Relaxed structures from a DFT study of interstitial H in amorphous In-Ga-Zn oxide (In:Ga:Zn = 3:2:1)

They can include metastable forms and reference structures, such as a clean host or a free molecule. Learned potentials proposed many of the starting structures, and made any amorphous part.

A periodic cell (Ga24HIn36O102Zn12, charge -1), relaxed in HSE06:
175
Lattice="13.0773 0 0 0 13.0773 0 0 0 13.0773" pbc="T T T"
O 7.253 1.063 0.094
In 1.046 3.925 0.263
O 5.294 6.702 0.433
In 10.574 9.369 0.543
O 0.933 10.506 0.547
Ga 11.776 1.263 0.679
O 3.077 12.651 0.679
In 8.948 5.104 0.905
O 12.598 8.203 0.896
In 8.689 12.752 0.857
O 2.885 4.806 1.009
O 3.182 8.928 1.066
O 1.848 2.214 1.287
O 0.025 0.145 1.406
O 7.675 11.052 1.369
Zn 7.705 8.438 1.541
O 4.87 1.356 1.577
Ga 1.265 8.776 1.564
In 6.727 2.376 1.682
O 5.37 3.996 1.768
O 0.138 4.619 2.006
O 11.306 2.402 2.06
O 10.44 5.843 2.124
O 7.835 6.546 2.142
O 10.948 10.833 2.05
O 8.474 3.5 2.195
In 12.373 6.504 2.217
In 3.571 2.906 2.255
In 12.927 11.341 2.285
O 1.381 7.061 2.399
O 6.061 9.192 2.376
In 5.942 5.86 2.455
O 9.541 8.624 2.45
Zn 4.056 12.746 2.495
O 9.091 0.564 2.624
Ga 2.655 5.756 2.584
Ga 4.314 8.603 2.608
Ga 9.646 2.272 2.843
Zn 1.215 0.895 2.927
O 4.181 6.783 3.046
H 3.035 11.464 3.012
Ga 12.503 3.394 3.113
O 0.776 9.668 3.119
Ga 6.788 10.83 3.147
O 5.872 12.448 3.283
Ga 10.017 10.075 3.503
O 3.07 1.084 3.603
In 9.477 6.828 3.746
O 6.728 2.172 3.825
O 2.904 4.302 3.785
O 0.519 2.283 3.994
O 8.557 11.053 4.008
O 0.54 12.341 4.055
O 11.831 7.05 4.21
O 3.667 9.256 4.184
O 6.237 5.055 4.379
Zn 2.201 10.622 4.405
Zn 9.21 12.949 4.428
Ga 6.253 0.597 4.602
O 11.636 3.999 4.566
Zn 12.861 8.722 4.589
O 9.423 2.279 4.652
In 7.801 3.733 4.812
O 11.2 9.775 4.863
Zn 1.766 3.322 5.041
O 6.236 10.374 5
O 9.139 5.344 5.182
Ga 3.246 0.506 5.322
O 8.762 8.212 5.382
O 10.837 12.979 5.433
Ga 4.913 9.261 5.539
Ga 12.666 12.754 5.533
In 4.76 5.729 5.581
O 5.749 7.609 5.727
O 7.646 13.045 5.718
O 4.939 0.985 5.828
In 11.899 5.556 5.836
O 1.117 9.496 5.831
In 11.038 2.35 5.903
O 2.925 11.888 5.86
Zn 7.755 10.92 5.99
O 2.972 6.442 6.09
O 2.453 1.831 6.413
O 12.715 1.286 6.524
Ga 7.356 7.903 6.54
In 10.339 8.932 6.578
O 0.893 3.835 6.743
Zn 2.379 8.154 6.675
O 0.28 6.636 6.764
O 7.985 3.284 6.922
O 3.905 9.464 7.099
O 9.352 10.788 7.133
O 12.653 11.718 7.078
O 10.986 3.934 7.226
O 4.911 4.322 7.205
Zn 1.758 5.449 7.239
O 10.806 6.913 7.216
In 7.885 1.119 7.437
In 9.372 5.252 7.363
Ga 0.898 2.159 7.515
Ga 0.523 10.154 7.475
Ga 3.506 11.351 7.534
In 4.192 2.181 7.56
In 10.733 12.344 7.632
O 9.96 1.233 7.657
O 7.752 6.486 7.676
O 7.11 9.348 7.689
O 11.93 9.244 7.981
Zn 6.586 3.657 8.139
Ga 12.57 7.441 8.216
O 6.068 1.645 8.325
O 1.255 8.509 8.363
O 3.662 0.208 8.493
O 1.909 11.062 8.537
O 5.072 11.25 8.538
O 7.565 12.649 8.928
O 2.39 5.904 8.96
O 5.357 7.203 9.047
In 5.412 9.286 9.12
In 8.358 10.612 9.099
Ga 5.54 12.957 9.084
O 0.864 1.401 9.206
In 10.302 2.662 9.17
In 4.342 5.278 9.157
O 3.667 3.226 9.277
Ga 7.019 6.555 9.353
O 9.655 4.743 9.456
O 10.416 11.55 9.569
O 6.479 4.766 9.683
O 9.553 8.975 9.769
In 2.031 12.78 9.843
O 12.473 6.67 9.897
Zn 11.293 9.79 9.873
O 12.101 3.336 9.987
In 2.044 9.215 10.12
O 8.414 2.439 10.153
O 11.027 0.917 10.374
O 6.947 9.867 10.476
Ga 12.687 1.688 10.664
In 11.379 5.082 10.822
In 1.667 5.587 10.8
O 4.036 9.057 10.835
O 13.013 9.506 10.793
O 5.725 0.256 10.856
O 7.977 6.696 10.874
In 7.684 0.783 11.025
Ga 3.319 2.672 10.954
In 8.19 4.394 11.022
O 3.918 5.619 11.27
Ga 9.026 8.114 11.28
O 2.119 11.013 11.261
Ga 10.517 12.433 11.321
O 2.916 0.897 11.356
O 1.815 3.612 11.424
O 0.327 12.835 11.376
O 1.829 7.6 11.649
O 8.607 12.1 11.743
In 12.745 7.651 11.887
Ga 0.184 11.004 11.945
O 10.668 7.835 12.15
O 4.683 2.746 12.16
O 9.936 4.661 12.225
O 13.058 5.509 12.188
In 3.931 7.511 12.225
O 11.349 10.952 12.213
In 7.036 10.624 12.393
O 12.877 2.137 12.537
In 4.846 0.558 12.707
In 5.092 4.672 12.799
O 8.44 9.026 12.838
O 7.226 4.402 12.851
O 5.215 11.413 12.866
O 10.413 0.396 13.006
In 1.524 0.686 12.96
In 3.275 10.749 12.97

A periodic cell (Ga24HIn36O102Zn12, charge +1), relaxed in r2SCAN:
175
Lattice="13.0773 0 0 0 13.0773 0 0 0 13.0773" pbc="T T T"
O 7.273 1.179 0.01
In 1.045 3.935 0.22
In 10.527 9.4 0.509
O 0.832 10.51 0.517
Ga 11.783 1.337 0.666
In 8.737 12.839 0.79
In 8.858 5.204 0.931
O 12.517 8.246 0.894
O 2.922 4.843 0.959
O 5.025 7.122 0.997
O 3.081 8.987 0.974
O 2.74 12.429 1.227
O 1.881 2.236 1.292
O 7.66 11.18 1.316
O 13.045 0.207 1.454
O 4.883 1.446 1.462
Zn 7.685 8.442 1.534
Ga 1.2 8.818 1.529
In 6.784 2.41 1.721
O 5.367 4.053 1.886
O 11.351 2.543 2.007
O 10.916 10.907 2.005
O 0.325 4.659 2.096
O 10.412 5.846 2.119
In 12.33 6.501 2.172
O 7.763 6.587 2.248
In 3.581 2.892 2.334
O 8.449 3.615 2.271
O 1.32 7.101 2.347
Ga 4.393 8.531 2.345
In 12.906 11.373 2.276
Zn 4.251 12.865 2.336
O 9.533 8.661 2.425
O 6.12 9.276 2.364
O 9.033 0.74 2.546
Ga 2.375 5.62 2.549
In 5.873 5.891 2.721
Ga 9.71 2.414 2.825
Zn 1.32 0.815 2.909
Ga 12.637 3.354 3.12
O 0.796 9.7 3.112
Ga 6.831 10.891 3.106
O 3.911 6.768 3.293
O 5.866 12.492 3.264
Ga 10.034 10.119 3.47
O 3.181 1.008 3.586
O 6.659 2.228 3.847
O 2.731 4.225 3.752
In 9.482 6.882 3.752
O 3.742 9.468 3.884
O 8.602 11.161 3.937
O 0.521 2.129 4.027
O 0.698 12.267 4.066
H 3.603 6.85 4.237
O 11.815 7.063 4.188
Zn 9.288 13.065 4.332
Zn 2.102 10.513 4.499
Ga 6.269 0.624 4.611
O 9.459 2.317 4.634
O 11.752 3.971 4.562
O 6.238 5.09 4.586
Zn 12.844 8.705 4.554
In 7.842 3.758 4.823
O 11.236 9.829 4.818
O 6.306 10.479 4.989
Zn 1.723 3.248 5.091
O 9.241 5.358 5.176
O 10.946 0 5.313
Ga 3.292 0.473 5.328
O 8.813 8.293 5.356
Ga 4.904 9.391 5.352
Ga 12.771 12.793 5.499
O 7.724 0.025 5.642
O 5.823 7.759 5.563
In 11.89 5.568 5.812
O 1.104 9.405 5.833
O 2.958 11.832 5.79
O 4.98 0.915 5.887
In 11.111 2.333 5.883
Zn 7.866 11.026 5.902
O 3.128 6.485 5.968
In 5.094 5.875 6.108
O 2.483 1.787 6.414
Ga 7.393 8.028 6.492
O 12.769 1.258 6.622
In 10.402 8.982 6.564
O 0.343 6.599 6.732
Zn 2.423 8.118 6.711
O 0.964 3.826 6.802
O 8.012 3.311 6.939
O 3.898 9.472 6.926
O 12.692 11.684 7
Zn 1.885 5.46 7.144
O 9.393 10.836 7.084
O 10.993 3.935 7.229
O 10.842 6.936 7.221
In 7.935 1.143 7.383
O 4.971 4.271 7.38
In 9.372 5.29 7.357
O 7.632 6.445 7.509
Ga 0.547 10.134 7.475
Ga 3.523 11.303 7.492
O 10.008 1.254 7.615
Ga 0.964 2.156 7.585
In 4.221 2.16 7.581
In 10.809 12.386 7.598
O 7.162 9.303 7.79
O 11.976 9.236 7.992
Ga 12.614 7.417 8.183
O 6.106 1.616 8.337
Zn 6.681 3.57 8.272
O 1.303 8.468 8.358
O 3.687 0.176 8.511
O 1.936 11.035 8.528
O 5.093 11.19 8.491
O 5.303 7.163 8.841
O 2.46 5.877 8.923
O 7.62 12.646 8.851
Ga 5.585 12.9 9.019
In 10.348 2.747 9.107
In 8.388 10.636 9.073
Ga 6.994 6.582 9.243
In 5.442 9.251 9.173
O 0.954 1.436 9.297
O 3.623 3.162 9.305
In 4.358 5.205 9.351
O 9.641 4.839 9.467
O 10.469 11.582 9.53
O 6.491 4.798 9.7
O 9.569 9.002 9.736
O 12.562 6.614 9.878
Zn 11.304 9.811 9.863
In 2.082 12.766 9.886
O 8.4 2.529 10.045
O 12.133 3.418 10.019
In 2.072 9.216 10.124
O 11.052 0.974 10.324
O 6.958 9.922 10.513
In 1.418 5.616 10.629
Ga 12.703 1.746 10.676
O 5.847 0.127 10.797
O 7.896 6.779 10.799
O 13.03 9.523 10.763
In 7.786 0.8 10.877
In 11.292 5.129 10.886
O 4.064 9.041 10.864
Ga 3.274 2.644 10.985
In 8.128 4.461 11.045
Ga 8.962 8.181 11.245
O 2.14 11.04 11.269
Ga 10.551 12.473 11.269
O 1.853 3.72 11.395
O 4.126 5.754 11.415
O 0.341 12.857 11.419
O 2.996 0.845 11.518
O 1.78 7.56 11.606
O 8.642 12.144 11.7
In 12.707 7.694 11.896
Ga 0.141 11.022 11.922
O 4.75 2.815 12.054
O 10.614 7.809 12.099
O 11.312 10.956 12.156
O 9.846 4.637 12.27
O 12.97 5.525 12.255
In 3.816 7.568 12.365
In 6.977 10.731 12.403
O 12.929 2.179 12.538
In 5.064 0.727 12.586
O 8.402 9.064 12.837
O 10.453 0.471 12.94
O 7.124 4.588 12.891
In 4.998 4.677 12.95
In 3.225 10.86 13.021
O 5.141 11.619 12.993
In 1.539 0.627 13.063

A periodic cell (Ga24HIn36O102Zn12, charge +1), relaxed in HSE06:
175
Lattice="13.0773 0 0 0 13.0773 0 0 0 13.0773" pbc="T T T"
O 7.26 1.194 0.022
In 1.046 3.928 0.207
In 10.545 9.399 0.518
O 0.806 10.508 0.527
Ga 11.8 1.334 0.666
In 8.725 12.88 0.787
In 8.876 5.194 0.932
O 12.533 8.225 0.897
O 2.915 4.835 0.95
O 5.017 7.139 1.004
O 3.084 9.004 0.96
O 2.803 12.41 1.128
O 1.882 2.228 1.258
O 7.677 11.214 1.319
O 13.065 0.199 1.446
O 4.88 1.454 1.464
Zn 7.695 8.427 1.546
Ga 1.206 8.828 1.531
In 6.768 2.425 1.715
O 5.358 4.056 1.856
O 11.354 2.534 2.01
O 10.946 10.857 2.021
O 0.302 4.666 2.066
O 10.411 5.862 2.126
O 8.462 3.583 2.218
In 12.333 6.508 2.186
O 7.761 6.567 2.239
In 3.56 2.897 2.295
O 1.328 7.102 2.346
Ga 4.402 8.541 2.325
O 6.126 9.294 2.337
In 12.913 11.372 2.276
Zn 4.236 12.875 2.334
O 9.529 8.645 2.445
Ga 2.385 5.626 2.532
O 9.086 0.711 2.556
In 5.872 5.881 2.688
Ga 9.707 2.398 2.817
Zn 1.283 0.833 2.92
Ga 12.613 3.385 3.114
O 0.811 9.708 3.117
Ga 6.835 10.895 3.103
O 3.92 6.766 3.282
O 5.851 12.483 3.275
Ga 10.031 10.102 3.477
O 3.15 0.99 3.57
O 2.739 4.222 3.723
O 6.704 2.219 3.829
In 9.477 6.873 3.763
O 3.76 9.446 3.877
O 8.605 11.148 3.937
O 0.523 2.178 4.003
O 0.646 12.284 4.064
H 3.599 6.865 4.212
O 11.827 7.057 4.195
Zn 9.284 13.05 4.341
O 6.223 5.067 4.546
Zn 12.84 8.719 4.55
Zn 2.124 10.484 4.517
Ga 6.269 0.63 4.6
O 9.476 2.343 4.625
O 11.765 3.993 4.58
In 7.84 3.754 4.834
O 11.218 9.806 4.833
O 6.316 10.447 4.976
Zn 1.729 3.257 5.081
O 9.203 5.362 5.179
Ga 3.29 0.48 5.318
Ga 4.917 9.365 5.346
O 8.804 8.274 5.392
O 10.915 13.065 5.357
Ga 12.738 12.783 5.511
O 7.712 0.026 5.643
O 5.817 7.73 5.609
In 11.909 5.581 5.824
O 1.089 9.412 5.848
O 2.962 11.842 5.783
O 4.971 0.956 5.852
In 11.099 2.349 5.891
Zn 7.863 11.018 5.895
In 5.05 5.836 6.032
O 3.111 6.482 5.965
O 2.49 1.786 6.414
Ga 7.384 8.018 6.532
O 12.764 1.276 6.584
In 10.394 8.973 6.574
Zn 2.415 8.123 6.719
O 0.988 3.82 6.805
O 0.344 6.595 6.764
O 8.002 3.3 6.93
O 3.88 9.483 6.885
O 12.666 11.693 7.021
O 9.383 10.82 7.093
O 10.983 3.937 7.227
Zn 1.887 5.458 7.17
O 10.85 6.932 7.214
In 7.924 1.137 7.38
O 4.962 4.297 7.372
In 9.381 5.295 7.359
Ga 0.533 10.143 7.485
Ga 3.508 11.283 7.484
O 9.99 1.249 7.632
Ga 0.96 2.145 7.564
In 4.217 2.16 7.586
O 7.668 6.461 7.559
In 10.778 12.377 7.601
O 7.142 9.31 7.814
O 11.97 9.232 8.001
Ga 12.613 7.425 8.197
O 6.104 1.616 8.307
Zn 6.663 3.581 8.251
O 1.304 8.484 8.378
O 3.691 0.183 8.501
O 1.923 11.052 8.517
O 5.035 11.172 8.547
O 7.586 12.633 8.841
O 2.478 5.872 8.943
O 5.324 7.199 8.944
Ga 5.57 12.896 9.018
In 10.337 2.732 9.117
In 8.382 10.631 9.074
In 5.457 9.268 9.248
O 0.945 1.425 9.276
O 3.668 3.174 9.312
Ga 7.01 6.587 9.274
In 4.378 5.223 9.357
O 9.652 4.821 9.463
O 10.442 11.587 9.53
O 6.506 4.8 9.698
O 9.561 9.013 9.756
O 12.559 6.607 9.881
Zn 11.296 9.824 9.883
In 2.082 12.769 9.872
O 12.118 3.392 10.013
O 8.416 2.526 10.082
In 2.057 9.211 10.146
O 11.053 0.962 10.333
O 6.973 9.946 10.539
In 1.414 5.615 10.623
Ga 12.703 1.726 10.672
O 5.821 0.209 10.776
O 7.929 6.777 10.816
O 13.027 9.511 10.788
In 7.761 0.81 10.876
In 11.305 5.103 10.871
O 4.04 9.067 10.93
Ga 3.274 2.645 10.976
In 8.146 4.466 11.043
Ga 8.981 8.182 11.263
O 2.13 11.04 11.257
Ga 10.54 12.478 11.277
O 1.864 3.735 11.387
O 4.162 5.759 11.426
O 0.352 12.853 11.42
O 2.985 0.85 11.494
O 1.782 7.541 11.601
O 8.632 12.182 11.705
In 12.712 7.677 11.905
Ga 0.138 11.022 11.933
O 4.726 2.799 12.074
O 10.634 7.845 12.111
O 11.306 10.959 12.146
O 12.973 5.513 12.228
O 9.854 4.68 12.261
In 3.807 7.55 12.374
In 7.025 10.734 12.426
O 12.932 2.174 12.528
In 5.053 0.72 12.592
O 7.14 4.597 12.877
In 5.025 4.655 12.92
O 8.422 9.067 12.854
In 3.289 10.834 12.946
O 5.183 11.617 12.926
O 10.464 0.461 12.959
In 1.553 0.607 13.052

A periodic cell (Ga24HIn36O102Zn12, charge +1), relaxed in r2SCAN:
175
Lattice="13.0773 0 0 0 13.0773 0 0 0 13.0773" pbc="T T T"
In 1.149 4.032 0.251
O 5.406 6.701 0.429
In 10.346 9.609 0.52
O 0.636 10.499 0.571
Ga 11.839 1.336 0.667
O 2.667 5.543 0.843
In 8.721 12.865 0.794
In 9.034 5.164 0.918
O 13.056 7.825 1.028
O 2.852 12.262 1.007
O 3.129 8.921 1.113
O 2.096 2.335 1.211
O 7.78 11.107 1.347
O 4.984 1.343 1.435
O 0.071 0.238 1.488
In 6.815 2.533 1.518
Zn 7.652 8.4 1.508
Ga 1.272 9.008 1.519
O 5.246 4.03 1.646
O 11.35 2.451 2.069
O 0.291 4.614 2.076
O 7.855 6.552 2.131
O 10.894 10.93 2.079
O 10.485 5.853 2.191
Zn 4.303 12.708 2.191
O 8.498 3.613 2.275
O 6.055 9.252 2.32
In 12.871 11.412 2.334
In 3.748 2.724 2.437
In 5.924 5.872 2.396
In 12.428 6.428 2.428
O 9.49 8.687 2.442
O 9.019 0.681 2.582
Ga 4.321 8.655 2.635
Ga 2.701 5.723 2.657
Ga 9.689 2.351 2.848
Zn 1.328 0.811 2.953
Ga 12.617 3.345 3.121
O 4.197 6.847 3.1
Ga 6.839 10.836 3.132
O 0.79 9.696 3.157
O 5.855 12.413 3.26
O 1.394 6.828 3.404
O 3.205 0.847 3.517
Ga 9.992 10.104 3.524
O 6.594 2.257 3.7
O 3.035 4.223 3.771
In 9.44 6.88 3.76
O 0.668 2.236 3.974
O 8.558 11.123 4.003
O 3.676 9.546 4.089
O 0.668 12.271 4.113
O 6.24 5.118 4.336
H 1.667 6.864 4.348
O 11.709 7.109 4.307
Zn 9.248 13.015 4.366
Ga 6.274 0.651 4.506
O 11.732 3.957 4.564
Zn 12.79 8.736 4.633
Zn 2.03 10.562 4.6
O 9.397 2.302 4.651
In 7.794 3.777 4.736
O 11.181 9.84 4.881
O 6.271 10.388 5.007
Zn 1.817 3.334 5.068
O 9.2 5.35 5.184
Ga 3.319 0.454 5.31
O 10.917 13.057 5.316
O 8.706 8.242 5.396
In 4.74 5.784 5.548
Ga 4.875 9.354 5.525
O 7.667 0.034 5.625
Ga 12.731 12.771 5.551
O 5.682 7.678 5.729
O 4.995 0.989 5.801
O 2.94 11.85 5.848
In 11.066 2.317 5.872
In 11.809 5.544 5.857
O 2.856 6.478 5.908
O 1.046 9.427 5.896
Zn 7.777 10.997 5.964
O 2.491 1.802 6.348
O 12.765 1.281 6.564
Ga 7.296 7.946 6.57
In 10.311 8.927 6.589
O 0.946 3.813 6.753
O 0.232 6.619 6.779
Zn 2.366 8.116 6.792
O 7.951 3.346 6.879
O 3.834 9.462 7.062
O 9.34 10.804 7.105
O 12.646 11.699 7.064
O 10.963 3.916 7.211
O 4.906 4.391 7.192
Zn 1.747 5.461 7.191
O 10.755 6.919 7.275
In 7.887 1.189 7.355
In 9.308 5.247 7.369
Ga 0.971 2.144 7.541
In 4.217 2.215 7.513
Ga 0.484 10.137 7.547
O 9.972 1.231 7.594
Ga 3.463 11.319 7.554
In 10.735 12.349 7.613
O 7.672 6.486 7.686
O 7.085 9.337 7.779
O 11.899 9.243 8.021
Zn 6.588 3.712 8.14
Ga 12.512 7.426 8.233
O 6.081 1.684 8.32
O 1.245 8.506 8.415
O 3.681 0.214 8.457
O 1.88 11.067 8.568
O 4.993 11.198 8.608
O 7.571 12.642 8.795
O 2.414 5.978 8.879
Ga 5.557 12.938 8.982
In 10.399 2.679 9.091
In 8.368 10.6 9.09
O 0.964 1.416 9.249
O 3.592 3.233 9.214
In 4.336 5.288 9.178
O 5.337 7.24 9.154
In 5.408 9.292 9.268
Ga 7.018 6.579 9.404
O 9.687 4.757 9.453
O 10.408 11.564 9.551
O 6.481 4.774 9.729
O 9.564 8.964 9.828
O 12.201 3.354 9.944
O 12.497 6.666 9.918
Zn 11.291 9.804 9.923
In 2.081 12.787 9.884
O 8.465 2.45 10.021
In 2.037 9.196 10.194
O 11.11 0.951 10.326
O 6.943 9.953 10.52
Ga 12.771 1.73 10.706
In 1.557 5.571 10.664
O 5.831 0.103 10.761
In 7.769 0.753 10.832
In 11.396 5.058 10.81
O 12.997 9.51 10.845
Ga 3.326 2.681 10.915
O 8.014 6.661 10.923
In 8.239 4.345 11.013
O 4.006 9.105 11.207
O 3.899 5.602 11.264
Ga 9.061 8.087 11.333
O 2.087 11.048 11.291
Ga 10.547 12.503 11.277
O 1.844 3.625 11.393
O 0.37 12.899 11.45
O 3.044 0.868 11.462
O 1.767 7.552 11.581
O 8.657 12.134 11.712
O 4.841 2.806 11.938
Ga 0.14 11.053 11.938
In 12.74 7.626 11.992
O 9.963 4.649 12.234
O 13.033 5.463 12.164
O 11.291 11.011 12.172
O 10.691 7.936 12.328
In 7.047 10.718 12.413
In 5.07 0.733 12.537
In 3.656 7.3 12.544
O 12.981 2.191 12.574
In 5.244 4.718 12.642
O 8.371 9.034 12.828
In 3.5 10.683 12.768
O 7.307 4.281 12.908
O 10.478 0.474 12.976
O 7.311 1.165 13.016
O 5.289 11.64 13.024
In 1.649 0.642 13.074

A periodic cell (Ga24HIn36O102Zn12, charge +1), relaxed in HSE06:
175
Lattice="13.0773 0 0 0 13.0773 0 0 0 13.0773" pbc="T T T"
In 1.141 4.029 0.247
O 5.384 6.692 0.444
In 10.34 9.615 0.516
O 0.631 10.503 0.568
Ga 11.845 1.33 0.67
O 2.656 5.52 0.846
In 8.711 12.897 0.792
In 9.031 5.159 0.918
O 0.001 7.811 1.022
O 2.877 12.268 0.968
O 3.132 8.934 1.096
O 2.085 2.33 1.18
O 7.784 11.14 1.335
O 4.976 1.349 1.442
O 0.077 0.224 1.48
In 6.802 2.537 1.527
Zn 7.65 8.378 1.513
Ga 1.276 9.014 1.503
O 5.251 4.025 1.653
O 0.231 4.611 2.035
O 11.353 2.433 2.078
O 7.838 6.53 2.141
O 10.918 10.879 2.084
O 8.511 3.585 2.224
O 10.47 5.877 2.183
Zn 4.287 12.727 2.207
O 6.059 9.268 2.301
In 12.872 11.404 2.327
In 3.715 2.727 2.398
In 5.916 5.856 2.417
In 12.417 6.429 2.415
O 9.472 8.674 2.451
O 9.062 0.661 2.585
Ga 4.329 8.659 2.61
Ga 2.713 5.725 2.652
Ga 9.686 2.342 2.844
Zn 1.3 0.804 2.971
Ga 12.602 3.357 3.119
O 4.2 6.858 3.077
O 0.803 9.698 3.144
Ga 6.842 10.842 3.124
O 5.851 12.411 3.266
O 1.39 6.789 3.413
O 3.185 0.847 3.514
Ga 9.987 10.084 3.523
O 6.655 2.244 3.696
O 3.025 4.206 3.735
In 9.438 6.871 3.763
O 0.676 2.264 3.948
O 8.563 11.117 3.991
O 3.694 9.548 4.067
O 0.624 12.271 4.112
O 11.72 7.095 4.298
O 6.211 5.09 4.351
H 1.66 6.826 4.351
Zn 9.25 13.009 4.368
Ga 6.278 0.654 4.502
O 9.417 2.324 4.646
O 11.753 3.968 4.582
Zn 12.792 8.741 4.615
Zn 2.044 10.546 4.61
In 7.789 3.772 4.758
O 11.171 9.817 4.879
O 6.285 10.373 4.995
Zn 1.825 3.33 5.063
O 9.167 5.353 5.178
Ga 3.325 0.462 5.307
O 8.715 8.238 5.412
O 10.891 13.046 5.359
Ga 4.883 9.35 5.505
O 7.665 0.036 5.625
In 4.765 5.791 5.598
Ga 12.704 12.763 5.559
O 5.695 7.68 5.738
O 4.994 1.015 5.777
O 2.949 11.859 5.842
In 11.058 2.334 5.884
In 11.827 5.553 5.862
O 2.879 6.469 5.932
O 1.036 9.43 5.9
Zn 7.788 11 5.947
O 2.503 1.795 6.358
O 12.763 1.293 6.531
Ga 7.303 7.955 6.582
In 10.317 8.926 6.588
O 0.978 3.804 6.761
O 0.236 6.608 6.806
Zn 2.366 8.122 6.792
O 7.952 3.337 6.881
O 3.828 9.476 7.021
O 9.337 10.792 7.11
O 12.624 11.701 7.074
O 10.959 3.927 7.207
O 4.907 4.396 7.218
Zn 1.757 5.458 7.214
O 10.761 6.919 7.255
In 7.883 1.178 7.351
In 9.317 5.253 7.361
Ga 0.968 2.131 7.527
In 4.215 2.201 7.532
Ga 0.481 10.144 7.548
Ga 3.457 11.307 7.55
O 9.96 1.231 7.613
In 10.715 12.346 7.614
O 7.689 6.491 7.685
O 7.083 9.33 7.806
O 11.901 9.239 8.02
Zn 6.586 3.695 8.147
Ga 12.511 7.43 8.241
O 6.086 1.675 8.295
O 1.253 8.52 8.427
O 3.693 0.206 8.454
O 1.869 11.089 8.552
O 4.954 11.177 8.652
O 7.548 12.632 8.789
O 2.426 5.953 8.908
Ga 5.555 12.92 8.988
In 10.38 2.673 9.104
In 8.367 10.599 9.089
O 0.956 1.407 9.237
O 3.639 3.224 9.239
In 4.351 5.285 9.197
O 5.348 7.247 9.165
In 5.426 9.291 9.306
O 9.689 4.749 9.443
Ga 7.027 6.58 9.395
O 10.39 11.571 9.546
O 6.495 4.781 9.724
O 9.559 8.98 9.842
O 12.173 3.338 9.947
O 12.461 6.686 9.925
Zn 11.287 9.814 9.926
In 2.084 12.789 9.877
O 8.474 2.46 10.062
In 2.025 9.189 10.209
O 11.106 0.943 10.333
O 6.95 9.984 10.533
O 5.817 0.182 10.749
Ga 12.762 1.717 10.701
In 1.59 5.572 10.693
In 7.752 0.775 10.842
In 11.403 5.054 10.793
Ga 3.331 2.68 10.932
O 8.024 6.68 10.907
O 12.995 9.506 10.859
In 8.25 4.373 11.011
O 3.997 9.095 11.208
O 3.918 5.606 11.275
Ga 9.072 8.092 11.34
O 2.094 11.039 11.277
Ga 10.535 12.506 11.281
O 1.853 3.632 11.4
O 0.385 12.888 11.446
O 3.037 0.867 11.455
O 1.771 7.549 11.587
O 8.645 12.171 11.713
Ga 0.137 11.053 11.937
O 4.815 2.811 11.988
In 12.739 7.616 11.99
O 13.043 5.461 12.136
O 9.962 4.714 12.221
O 11.285 11.015 12.165
O 10.703 7.965 12.333
In 7.071 10.729 12.422
In 5.062 0.734 12.547
In 3.669 7.307 12.536
O 12.976 2.176 12.564
In 5.251 4.721 12.656
In 3.513 10.69 12.742
O 8.377 9.038 12.836
O 7.309 4.311 12.889
O 10.481 0.466 12.989
O 7.299 1.18 13.033
O 5.298 11.641 12.963
In 1.647 0.634 13.065
